Relaxed point defects in La5CuAg4 (P4/mmm)

Each is one defect in a periodic cell, named by the atoms that it adds and removes. Nearby atoms may have rearranged, and its site needn't be the most stable one. Unless it was free, the lattice is the bulk crystal's, which may come from another functional.

One La vacancy (Ag32Cu8La39), relaxed in r2SCAN:
79
Lattice="7.5619 7.5619 0 0 15.1238 0 15.1238 15.1238 18.9171" pbc="T T T"
La 3.826 7.562 0.008
La 7.562 11.298 0.008
La 3.736 15.124 0.008
La 7.562 18.949 0.008
La 3.781 3.781 0.249
La 3.781 11.343 0.249
Ag 1.686 5.876 1.844
Ag 1.686 9.247 1.844
Ag 5.876 13.438 1.844
Ag 5.876 16.809 1.844
Ag 5.945 5.945 2.083
Ag 5.945 9.179 2.083
Ag 9.179 9.179 2.083
Ag 9.179 21.068 2.083
La 3.781 3.781 3.546
La 3.781 11.343 3.546
La 3.697 7.562 3.84
La 7.562 11.427 3.84
La 3.865 15.124 3.84
La 7.562 18.821 3.84
La 7.562 15.124 4.031
La 7.562 7.562 4.481
Ag 5.423 5.423 5.598
Ag 5.423 9.7 5.598
Ag 9.7 9.7 5.598
Ag 9.7 20.547 5.598
Ag 5.558 13.12 5.867
Ag 9.566 13.12 5.867
Ag 5.558 17.128 5.867
Ag 9.566 17.128 5.867
La 7.562 11.077 7.726
La 7.562 15.124 7.679
La 11.609 15.124 7.726
La 7.562 19.171 7.726
La 11.077 22.686 7.726
La 11.343 11.343 7.834
La 11.343 18.905 7.834
Cu 9.488 13.197 9.341
Cu 9.488 17.05 9.341
Cu 13.197 20.759 9.341
Cu 13.197 24.612 9.341
Cu 9.668 9.668 9.701
Cu 13.018 13.018 9.701
Cu 13.018 17.23 9.701
Cu 9.668 20.58 9.701
La 15.124 15.124 10.484
La 15.124 22.686 11.058
La 11.247 15.124 11.172
La 15.124 19.001 11.172
La 11.439 22.686 11.172
La 15.124 26.371 11.172
La 11.343 11.343 11.47
La 11.343 18.905 11.47
Ag 13.516 13.516 12.929
Ag 13.516 16.732 12.929
Ag 16.732 16.732 12.929
Ag 16.732 28.64 12.929
Ag 13.421 20.983 13.243
Ag 16.827 20.983 13.243
Ag 13.421 24.389 13.243
Ag 16.827 24.389 13.243
La 18.905 18.905 14.856
La 18.905 26.467 14.856
La 15.124 18.831 15.043
La 18.979 22.686 15.043
La 15.124 26.541 15.043
La 18.831 30.248 15.043
La 15.124 15.124 15.234
La 15.124 22.686 15.369
Ag 17.214 17.214 16.998
Ag 17.221 20.589 16.991
Ag 20.596 20.596 16.998
Ag 17.221 24.783 16.991
Ag 20.596 24.776 16.998
Ag 17.214 28.158 16.998
Ag 20.589 28.151 16.991
Ag 20.589 32.345 16.991
La 15.124 22.686 18.59
La 15.124 15.124 18.743
